Crystal record: Mg2CdHg2Te5 (C2221)

Mg2CdHg2Te5 was modelled from Mg2Cd3Se5 (I-4m2; itself a constructed crystal) by replacing Se by Te, then replacing 66.7% of the Cd by Hg in an ordered pattern, then rearranging the Hg and Cd atoms into a pattern of space group C2221.

Method
HSE06: hybrid DFT (our DFT code), gave the structure
r2SCAN: meta-GGA DFT (our DFT code), relaxed for itself

Computing times, on virtual CPUs of a shared AMD EPYC server
Method | k-points | One run
HSE06 (our DFT code) | 3×4×3 | 3 min on 8 CPUs
r2SCAN (our DFT code) | 3×4×3 | 2.2 min on 4 CPUs
r2SCAN+rVV10 (our DFT code) | 3×4×3 | 2 min on 4 CPUs
MGGAC (VASP) | 3×4×3 | not given
CAM-B3LYP (VASP) | 2×2×2 | not given
One run is the wall time to compute the 20-atom cell from scratch, at fixed geometry with those k-points, plus any analysis of its bands, orbitals and charges, which differs between methods.

Spin-orbit coupling is left out of the properties listed below, though the crystal holds Hg and Te.

Structure
{"space_group": "C2221 (No. 20)", "abc_angstrom": [6.538, 32.451, 6.54], "angles": [90, 90, 90], "sites": [["Mg", "4b", 0, 0.1504, 0.25], ["Mg", "4b", 0, 0.3495, 0.25], ["Te", "4a", 0.7498, 0, 0], ["Te", "8c", 0.2502, 0.199, 0.4997], ["Te", "8c", 0.2505, 0.1018, 0.0003], ["Hg", "4b", 0, 0.2499, 0.75], ["Hg", "4b", 0, 0.0507, 0.75], ["Cd", "4b", 0, 0.5508, 0.25]]}

Properties
Method | Band gap (eV) | Formation energy (eV/atom) | Volume per atom (Å³) | Harmonic-mean electron mass (m_e)
HSE06 | 1.38 | −0.642 | 34.69 | n/a
r2SCAN | 1.02 | −0.607 | 34.74 | 0.100

In HSE06 the gap is direct in this ordered cell. CAM-B3LYP typically makes a semiconductor's gap 2.5 eV too wide. The hybrid CAM-B3LYP in the program VASP disagrees on the band gap, giving 3.93 eV. OptB88-vdW in the program VASP disagrees on the band gap, giving 0.53 eV.

Stability
At 0 K, the machine-learned potential PET-OMAD-S finds a vibration that is very soft or unstable. In HSE06 another ordering, of space group F222, lies 2 meV/atom lower.